Relaxed structures from a DFT study of SiH3SiH2SiH2 adsorbed on Si-terminated CoSi2(111) precovered with 16.1 Si per nm²

They can include metastable forms and reference structures, such as a clean host or a free molecule. Learned potentials proposed many of the starting structures, and made any amorphous part.

A slab (Co36H7Si93), relaxed in rev-vdW-DF2 with the first 54 atoms held:
136
Lattice="11.3475 0 0 -5.6737 9.8272 0 0 0 30" pbc="T T F"
Si 0 2.184 6
Si 3.783 2.184 6
Si 7.565 2.184 6
Si -1.891 5.46 6
Si 1.891 5.46 6
Si 5.674 5.46 6
Si -3.782 8.735 6
Si 0 8.735 6
Si 3.783 8.735 6
Co 1.891 1.092 6.772
Co 5.674 1.092 6.772
Co 9.456 1.092 6.772
Co 0 4.368 6.772
Co 3.783 4.368 6.772
Co 7.565 4.368 6.772
Co -1.891 7.643 6.772
Co 1.891 7.643 6.772
Co 5.674 7.643 6.772
Si 0 0 7.544
Si 3.783 0 7.544
Si 7.565 0 7.544
Si -1.891 3.276 7.544
Si 1.891 3.276 7.544
Si 5.674 3.276 7.544
Si -3.783 6.552 7.544
Si 0 6.552 7.544
Si 3.783 6.552 7.544
Si 1.891 1.092 9.088
Si 5.674 1.092 9.088
Si 9.456 1.092 9.088
Si 0 4.368 9.088
Si 3.783 4.368 9.088
Si 7.565 4.368 9.088
Si -1.891 7.643 9.088
Si 1.891 7.643 9.088
Si 5.674 7.643 9.088
Co 0 0 9.861
Co 3.783 0 9.861
Co 7.565 0 9.861
Co -1.891 3.276 9.861
Co 1.891 3.276 9.861
Co 5.674 3.276 9.861
Co -3.783 6.552 9.861
Co 0 6.552 9.861
Co 3.783 6.552 9.861
Si 0 2.184 10.633
Si 3.783 2.184 10.633
Si 7.565 2.184 10.633
Si -1.891 5.46 10.633
Si 1.891 5.46 10.633
Si 5.674 5.46 10.633
Si -3.782 8.735 10.633
Si 0 8.735 10.633
Si 3.783 8.735 10.633
Si -1.86 3.257 12.182
Si 1.923 3.256 12.182
Si 5.705 3.255 12.183
Si -3.749 6.534 12.184
Si 0.031 6.535 12.182
Si 3.816 6.532 12.188
Si -5.641 9.81 12.183
Si -1.86 9.809 12.185
Si 1.922 9.809 12.183
Co 0.028 2.168 12.948
Co 7.592 2.167 12.948
Co -1.863 5.444 12.945
Co 1.92 5.444 12.944
Co 5.703 5.444 12.944
Co 3.81 8.719 12.943
Co 3.809 2.168 12.954
Co -3.758 8.719 12.951
Co 0.028 8.72 12.951
Si 1.913 1.079 13.715
Si 5.695 1.08 13.714
Si 9.478 1.083 13.707
Si 0.018 4.353 13.705
Si 3.805 4.351 13.71
Si 7.592 4.352 13.704
Si -1.87 7.631 13.71
Si 1.91 7.633 13.711
Si 5.698 7.632 13.713
Si 0.022 2.17 15.249
Si 7.588 2.17 15.248
Si -1.867 5.448 15.245
Si 1.893 5.433 15.231
Si 5.721 5.434 15.231
Si 3.807 8.748 15.231
Si 3.805 2.168 15.255
Si -3.762 8.723 15.252
Si 0.022 8.723 15.252
Co 7.593 4.356 16.05
Co 1.91 1.078 16.061
Co 5.696 1.08 16.06
Co 9.478 1.08 16.056
Co 0.021 4.357 16.055
Co 3.807 4.362 16.065
Co -1.872 7.632 16.051
Co 1.919 7.629 16.066
Co 5.689 7.628 16.072
Si 3.801 6.541 16.566
Si -1.871 3.263 16.777
Si 1.908 3.264 16.773
Si 5.7 3.265 16.778
Si -3.762 6.538 16.782
Si 0.016 6.541 16.778
Si -5.657 9.817 16.788
Si -1.873 9.816 16.781
Si 1.912 9.819 16.784
Si 1.909 1.065 18.386
Si 5.693 1.07 18.385
Si 9.477 1.08 18.38
Si 3.807 4.332 18.384
Si 0.009 4.355 18.376
Si 7.597 4.353 18.372
Si -1.88 7.632 18.374
Si 1.905 7.629 18.39
Si 5.698 7.628 18.397
Si -1.872 3.258 19.428
Si 1.898 3.253 19.387
Si 5.712 3.253 19.404
Si -3.753 6.531 19.421
Si 0 6.54 19.404
Si 3.795 6.515 19.356
Si -5.658 9.816 19.428
Si -1.873 9.806 19.424
Si 1.912 9.818 19.42
Si 3.774 6.511 21.718
H 4.061 2.52 21.759
H 0.913 5.143 21.965
H 3.456 7.916 22.133
H 5.166 6.194 22.175
H 1.85 1.825 22.512
Si 2.225 5.01 22.673
Si 2.976 2.777 22.755
H 3.535 2.526 24.121
H 2.021 5.482 24.083

A slab (Co36H7Si93), relaxed in rev-vdW-DF2 with the first 54 atoms held:
136
Lattice="11.3475 0 0 -5.6737 9.8272 0 0 0 30" pbc="T T F"
Si 0 2.184 6
Si 3.783 2.184 6
Si 7.565 2.184 6
Si -1.891 5.46 6
Si 1.891 5.46 6
Si 5.674 5.46 6
Si -3.782 8.735 6
Si 0 8.735 6
Si 3.783 8.735 6
Co 1.891 1.092 6.772
Co 5.674 1.092 6.772
Co 9.456 1.092 6.772
Co 0 4.368 6.772
Co 3.783 4.368 6.772
Co 7.565 4.368 6.772
Co -1.891 7.643 6.772
Co 1.891 7.643 6.772
Co 5.674 7.643 6.772
Si 0 0 7.544
Si 3.783 0 7.544
Si 7.565 0 7.544
Si -1.891 3.276 7.544
Si 1.891 3.276 7.544
Si 5.674 3.276 7.544
Si -3.783 6.552 7.544
Si 0 6.552 7.544
Si 3.783 6.552 7.544
Si 1.891 1.092 9.088
Si 5.674 1.092 9.088
Si 9.456 1.092 9.088
Si 0 4.368 9.088
Si 3.783 4.368 9.088
Si 7.565 4.368 9.088
Si -1.891 7.643 9.088
Si 1.891 7.643 9.088
Si 5.674 7.643 9.088
Co 0 0 9.861
Co 3.783 0 9.861
Co 7.565 0 9.861
Co -1.891 3.276 9.861
Co 1.891 3.276 9.861
Co 5.674 3.276 9.861
Co -3.783 6.552 9.861
Co 0 6.552 9.861
Co 3.783 6.552 9.861
Si 0 2.184 10.633
Si 3.783 2.184 10.633
Si 7.565 2.184 10.633
Si -1.891 5.46 10.633
Si 1.891 5.46 10.633
Si 5.674 5.46 10.633
Si -3.782 8.735 10.633
Si 0 8.735 10.633
Si 3.783 8.735 10.633
Si -1.861 3.259 12.181
Si 1.922 3.256 12.183
Si 5.704 3.256 12.184
Si -3.75 6.534 12.184
Si 0.03 6.535 12.182
Si 3.815 6.533 12.188
Si -5.641 9.811 12.184
Si -1.862 9.81 12.186
Si 1.921 9.81 12.183
Co 0.027 2.169 12.948
Co 7.591 2.168 12.947
Co -1.863 5.445 12.948
Co 1.919 5.444 12.943
Co 5.701 5.444 12.944
Co 0.026 8.721 12.95
Co 3.81 8.72 12.942
Co 3.808 2.169 12.953
Co -3.758 8.72 12.952
Si 1.912 1.08 13.716
Si 5.694 1.08 13.713
Si 9.478 1.084 13.706
Si 0.017 4.354 13.707
Si 3.804 4.352 13.711
Si 7.591 4.353 13.705
Si -1.871 7.632 13.714
Si 1.908 7.634 13.707
Si 5.697 7.633 13.714
Si 0.021 2.172 15.25
Si 7.587 2.171 15.248
Si -1.868 5.449 15.249
Si 1.891 5.434 15.23
Si 5.719 5.435 15.232
Si 3.806 8.749 15.229
Si 3.803 2.17 15.254
Si -3.763 8.723 15.254
Si 0.018 8.724 15.251
Co 1.909 1.08 16.061
Co 5.694 1.081 16.058
Co 9.477 1.081 16.054
Co 0.02 4.358 16.058
Co 3.805 4.363 16.067
Co 7.589 4.357 16.051
Co -1.874 7.633 16.058
Co 1.916 7.632 16.056
Co 5.688 7.628 16.073
Si 3.797 6.543 16.566
Si -1.872 3.265 16.778
Si 1.907 3.266 16.777
Si 5.698 3.265 16.779
Si -3.764 6.539 16.785
Si 0.016 6.543 16.779
Si -5.659 9.818 16.788
Si -1.874 9.818 16.784
Si 1.91 9.82 16.78
Si 1.91 1.066 18.387
Si 5.694 1.07 18.383
Si 9.478 1.079 18.377
Si 3.809 4.334 18.386
Si 0.014 4.354 18.377
Si 7.593 4.353 18.373
Si -1.877 7.633 18.384
Si 1.907 7.631 18.376
Si 5.699 7.629 18.398
Si 5.712 3.25 19.41
Si -1.873 3.258 19.422
Si 1.905 3.251 19.395
Si -3.754 6.53 19.425
Si 0.012 6.54 19.404
Si 3.794 6.52 19.352
Si -5.657 9.817 19.428
Si -1.871 9.811 19.431
Si 1.914 9.816 19.416
H 0.162 4.718 21.713
Si 3.713 6.571 21.715
H 4.011 3.419 22.012
H 2.675 7.589 22.083
H 5.047 7.077 22.174
H 0.696 2.523 22.628
Si 3.224 4.487 22.704
Si 0.923 3.992 22.776
H 0.391 4.433 24.104
H 3.731 4.575 24.113

A slab (Co36H7Si93), relaxed in rev-vdW-DF2 with the first 54 atoms held:
136
Lattice="11.3475 0 0 -5.6737 9.8272 0 0 0 30" pbc="T T F"
Si 0 2.184 6
Si 3.783 2.184 6
Si 7.565 2.184 6
Si -1.891 5.46 6
Si 1.891 5.46 6
Si 5.674 5.46 6
Si -3.782 8.735 6
Si 0 8.735 6
Si 3.783 8.735 6
Co 1.891 1.092 6.772
Co 5.674 1.092 6.772
Co 9.456 1.092 6.772
Co 0 4.368 6.772
Co 3.783 4.368 6.772
Co 7.565 4.368 6.772
Co -1.891 7.643 6.772
Co 1.891 7.643 6.772
Co 5.674 7.643 6.772
Si 0 0 7.544
Si 3.783 0 7.544
Si 7.565 0 7.544
Si -1.891 3.276 7.544
Si 1.891 3.276 7.544
Si 5.674 3.276 7.544
Si -3.783 6.552 7.544
Si 0 6.552 7.544
Si 3.783 6.552 7.544
Si 1.891 1.092 9.088
Si 5.674 1.092 9.088
Si 9.456 1.092 9.088
Si 0 4.368 9.088
Si 3.783 4.368 9.088
Si 7.565 4.368 9.088
Si -1.891 7.643 9.088
Si 1.891 7.643 9.088
Si 5.674 7.643 9.088
Co 0 0 9.861
Co 3.783 0 9.861
Co 7.565 0 9.861
Co -1.891 3.276 9.861
Co 1.891 3.276 9.861
Co 5.674 3.276 9.861
Co -3.783 6.552 9.861
Co 0 6.552 9.861
Co 3.783 6.552 9.861
Si 0 2.184 10.633
Si 3.783 2.184 10.633
Si 7.565 2.184 10.633
Si -1.891 5.46 10.633
Si 1.891 5.46 10.633
Si 5.674 5.46 10.633
Si -3.782 8.735 10.633
Si 0 8.735 10.633
Si 3.783 8.735 10.633
Si -1.86 3.257 12.186
Si 1.921 3.258 12.183
Si 5.707 3.258 12.183
Si -3.751 6.532 12.184
Si 0.032 6.532 12.183
Si 3.813 6.534 12.181
Si -5.644 9.809 12.183
Si -1.858 9.808 12.188
Si 1.925 9.81 12.183
Co 3.809 2.167 12.942
Co 1.917 5.444 12.948
Co 5.702 5.444 12.946
Co -3.755 8.72 12.942
Co 0.029 8.719 12.944
Co 3.81 8.72 12.949
Co 0.028 2.167 12.951
Co 7.592 2.168 12.953
Co -1.864 5.444 12.95
Si 1.909 1.081 13.712
Si 5.698 1.081 13.711
Si 9.478 1.079 13.715
Si 0.022 4.355 13.714
Si 3.804 4.36 13.704
Si 7.587 4.355 13.714
Si -1.869 7.627 13.709
Si 1.917 7.628 13.707
Si 5.692 7.628 13.706
Si 3.806 2.197 15.23
Si 1.912 5.446 15.248
Si 5.696 5.447 15.248
Si -3.782 8.708 15.229
Si 0.045 8.709 15.232
Si 0.022 2.17 15.253
Si 7.589 2.171 15.254
Si -1.868 5.444 15.252
Si 3.805 8.722 15.25
Co 1.918 1.076 16.068
Co 5.688 1.078 16.066
Co 9.479 1.078 16.061
Co 0.021 4.353 16.058
Co 3.801 4.357 16.051
Co 7.586 4.356 16.057
Co -1.871 7.636 16.061
Co 1.913 7.629 16.058
Co 5.695 7.631 16.054
Si -1.874 9.814 16.566
Si -1.873 3.264 16.784
Si 1.912 3.266 16.783
Si 5.69 3.271 16.779
Si -3.766 6.54 16.781
Si 0.019 6.539 16.782
Si 3.802 6.541 16.778
Si -5.654 9.813 16.786
Si 1.91 9.814 16.777
Si 1.918 1.081 18.393
Si 5.712 1.096 18.385
Si 9.492 1.085 18.386
Si 0.024 4.348 18.384
Si 3.803 4.363 18.372
Si 7.596 4.36 18.383
Si -1.866 7.622 18.381
Si 1.919 7.626 18.378
Si 5.697 7.631 18.377
Si -1.866 3.266 19.431
Si 1.92 3.273 19.422
Si 5.698 3.285 19.407
Si -3.761 6.54 19.418
Si 0.027 6.529 19.408
Si 3.811 6.54 19.422
Si -5.65 9.81 19.426
Si -1.844 9.813 19.353
Si 1.929 9.817 19.395
H 1.536 7.606 21.724
Si -1.855 9.731 21.715
H 6.386 1.756 22.006
H -2.209 8.323 22.091
H 2.706 0.802 22.165
H 3.161 9.181 22.631
Si 5.862 0.541 22.705
Si 1.779 8.634 22.782
H 5.53 0.942 24.112
H 1.669 7.958 24.113

A slab (Co36H7Si93), relaxed in rev-vdW-DF2 with the first 54 atoms held:
136
Lattice="11.3475 0 0 -5.6737 9.8272 0 0 0 30" pbc="T T F"
Si 0 2.184 6
Si 3.783 2.184 6
Si 7.565 2.184 6
Si -1.891 5.46 6
Si 1.891 5.46 6
Si 5.674 5.46 6
Si -3.782 8.735 6
Si 0 8.735 6
Si 3.783 8.735 6
Co 1.891 1.092 6.772
Co 5.674 1.092 6.772
Co 9.456 1.092 6.772
Co 0 4.368 6.772
Co 3.783 4.368 6.772
Co 7.565 4.368 6.772
Co -1.891 7.643 6.772
Co 1.891 7.643 6.772
Co 5.674 7.643 6.772
Si 0 0 7.544
Si 3.783 0 7.544
Si 7.565 0 7.544
Si -1.891 3.276 7.544
Si 1.891 3.276 7.544
Si 5.674 3.276 7.544
Si -3.783 6.552 7.544
Si 0 6.552 7.544
Si 3.783 6.552 7.544
Si 1.891 1.092 9.088
Si 5.674 1.092 9.088
Si 9.456 1.092 9.088
Si 0 4.368 9.088
Si 3.783 4.368 9.088
Si 7.565 4.368 9.088
Si -1.891 7.643 9.088
Si 1.891 7.643 9.088
Si 5.674 7.643 9.088
Co 0 0 9.861
Co 3.783 0 9.861
Co 7.565 0 9.861
Co -1.891 3.276 9.861
Co 1.891 3.276 9.861
Co 5.674 3.276 9.861
Co -3.783 6.552 9.861
Co 0 6.552 9.861
Co 3.783 6.552 9.861
Si 0 2.184 10.633
Si 3.783 2.184 10.633
Si 7.565 2.184 10.633
Si -1.891 5.46 10.633
Si 1.891 5.46 10.633
Si 5.674 5.46 10.633
Si -3.782 8.735 10.633
Si 0 8.735 10.633
Si 3.783 8.735 10.633
Si -1.859 3.258 12.182
Si 1.923 3.256 12.183
Si 5.706 3.256 12.184
Si -3.749 6.535 12.183
Si 0.031 6.534 12.183
Si 3.816 6.532 12.188
Si -5.64 9.809 12.182
Si -1.86 9.809 12.185
Si 1.922 9.808 12.182
Co 0.028 2.168 12.948
Co 7.593 2.167 12.945
Co -1.862 5.444 12.948
Co 1.92 5.444 12.943
Co 5.702 5.442 12.944
Co 3.81 8.718 12.944
Co 3.809 2.17 12.951
Co -3.756 8.72 12.954
Co 0.028 8.719 12.951
Si 1.913 1.079 13.715
Si 5.695 1.079 13.71
Si 9.479 1.083 13.705
Si 0.019 4.353 13.707
Si 3.805 4.352 13.714
Si 7.592 4.352 13.704
Si -1.869 7.63 13.714
Si 1.909 7.632 13.711
Si 5.699 7.632 13.711
Si 0.023 2.171 15.249
Si 7.587 2.168 15.245
Si -1.867 5.446 15.248
Si 1.893 5.432 15.231
Si 5.72 5.432 15.232
Si 3.807 8.747 15.231
Si 3.804 2.172 15.252
Si -3.757 8.723 15.255
Si 0.022 8.722 15.252
Co 1.912 1.083 16.061
Co 5.694 1.081 16.051
Co 9.476 1.079 16.054
Co 7.59 4.35 16.05
Co 0.022 4.354 16.056
Co 3.804 4.362 16.072
Co -1.869 7.63 16.06
Co 1.917 7.627 16.066
Co 5.691 7.625 16.065
Si 3.801 6.541 16.566
Si -1.87 3.264 16.777
Si 1.908 3.266 16.788
Si 5.696 3.265 16.782
Si -3.76 6.534 16.778
Si 0.018 6.538 16.784
Si -5.655 9.819 16.772
Si -1.872 9.817 16.781
Si 1.908 9.819 16.778
Si 1.923 1.09 18.386
Si 5.69 1.087 18.375
Si 9.472 1.091 18.375
Si 7.594 4.347 18.372
Si 0.021 4.356 18.38
Si 3.809 4.354 18.398
Si -1.862 7.637 18.385
Si 1.911 7.638 18.39
Si 5.717 7.64 18.384
Si 0.024 0.006 19.387
Si 7.576 0.006 19.404
Si -1.866 3.268 19.428
Si 1.909 3.268 19.427
Si 5.707 3.26 19.421
Si -3.743 6.529 19.404
Si 0.019 6.538 19.42
Si 3.822 6.558 19.356
Si -1.863 9.822 19.424
Si 3.816 6.579 21.719
H -3.932 8.338 21.758
H 3.565 9.74 21.962
H 2.441 6.153 22.134
H 4.786 5.533 22.175
H 1.229 0.772 22.505
Si 4.34 8.674 22.672
Si -4.7 9.147 22.752
H 3.83 8.614 24.082
H -4.202 8.794 24.119

A slab (Co36H7Si93), relaxed in rev-vdW-DF2 with the first 54 atoms held:
136
Lattice="11.3475 0 0 -5.6737 9.8272 0 0 0 30" pbc="T T F"
Si 0 2.184 6
Si 3.783 2.184 6
Si 7.565 2.184 6
Si -1.891 5.46 6
Si 1.891 5.46 6
Si 5.674 5.46 6
Si -3.782 8.735 6
Si 0 8.735 6
Si 3.783 8.735 6
Co 1.891 1.092 6.772
Co 5.674 1.092 6.772
Co 9.456 1.092 6.772
Co 0 4.368 6.772
Co 3.783 4.368 6.772
Co 7.565 4.368 6.772
Co -1.891 7.643 6.772
Co 1.891 7.643 6.772
Co 5.674 7.643 6.772
Si 0 0 7.544
Si 3.783 0 7.544
Si 7.565 0 7.544
Si -1.891 3.276 7.544
Si 1.891 3.276 7.544
Si 5.674 3.276 7.544
Si -3.783 6.552 7.544
Si 0 6.552 7.544
Si 3.783 6.552 7.544
Si 1.891 1.092 9.088
Si 5.674 1.092 9.088
Si 9.456 1.092 9.088
Si 0 4.368 9.088
Si 3.783 4.368 9.088
Si 7.565 4.368 9.088
Si -1.891 7.643 9.088
Si 1.891 7.643 9.088
Si 5.674 7.643 9.088
Co 0 0 9.861
Co 3.783 0 9.861
Co 7.565 0 9.861
Co -1.891 3.276 9.861
Co 1.891 3.276 9.861
Co 5.674 3.276 9.861
Co -3.783 6.552 9.861
Co 0 6.552 9.861
Co 3.783 6.552 9.861
Si 0 2.184 10.633
Si 3.783 2.184 10.633
Si 7.565 2.184 10.633
Si -1.891 5.46 10.633
Si 1.891 5.46 10.633
Si 5.674 5.46 10.633
Si -3.782 8.735 10.633
Si 0 8.735 10.633
Si 3.783 8.735 10.633
Si -1.861 3.258 12.183
Si 1.924 3.258 12.183
Si 5.705 3.259 12.185
Si -3.751 6.531 12.183
Si 0.031 6.533 12.182
Si 3.815 6.531 12.183
Si -5.64 9.808 12.188
Si -1.859 9.81 12.184
Si 1.922 9.81 12.183
Co 0.028 2.167 12.942
Co 7.592 2.168 12.95
Co -1.864 5.443 12.948
Co 1.919 5.442 12.947
Co -3.755 8.719 12.945
Co 0.028 8.72 12.945
Co 3.811 8.719 12.942
Co 3.808 2.169 12.952
Co 5.701 5.445 12.955
Si 1.916 1.081 13.712
Si 5.695 1.079 13.712
Si 9.474 1.082 13.709
Si 0.022 4.359 13.706
Si 3.805 4.356 13.716
Si 7.587 4.355 13.714
Si -1.865 7.628 13.704
Si 1.91 7.628 13.704
Si 5.696 7.628 13.714
Si 0.025 2.197 15.23
Si -1.868 5.446 15.249
Si 1.914 5.445 15.248
Si -3.737 8.71 15.233
Si 0.024 8.723 15.245
Si 3.783 8.708 15.229
Si 3.805 2.173 15.254
Si 7.585 2.171 15.251
Si 5.698 5.446 15.258
Co 1.908 1.077 16.069
Co 5.693 1.077 16.055
Co 9.48 1.078 16.06
Co 0.021 4.355 16.055
Co 3.803 4.359 16.061
Co 7.589 4.354 16.059
Co -1.865 7.633 16.052
Co 1.911 7.631 16.051
Co 5.695 7.64 16.072
Si -5.657 9.821 16.565
Si -1.869 3.264 16.783
Si 1.91 3.268 16.785
Si 5.693 3.263 16.782
Si -3.758 6.54 16.777
Si 0.02 6.539 16.776
Si 3.797 6.542 16.782
Si -1.872 9.814 16.783
Si 1.908 9.814 16.779
Si 1.928 1.078 18.391
Si 5.699 1.072 18.38
Si 9.477 1.073 18.381
Si 3.807 4.349 18.388
Si 7.592 4.337 18.384
Si 0.023 4.353 18.378
Si -1.854 7.63 18.373
Si 1.907 7.626 18.372
Si 5.696 7.604 18.394
Si -5.643 9.793 19.348
Si 5.698 3.25 19.417
Si -1.863 3.259 19.424
Si 1.915 3.265 19.419
Si -3.738 6.522 19.391
Si 0.026 6.532 19.425
Si 3.788 6.53 19.415
Si -1.853 9.806 19.425
Si 1.909 9.804 19.416
Si -0.002 0.109 21.703
H 5.775 5.407 21.694
H 0.603 1.441 22.031
H 9.908 0.129 22.124
H -3.14 8.089 22.291
Si -4.521 8.236 22.849
Si 5.693 6.181 22.969
H 4.255 6.428 23.292
H 6.301 5.364 24.064
H -4.393 8.74 24.257
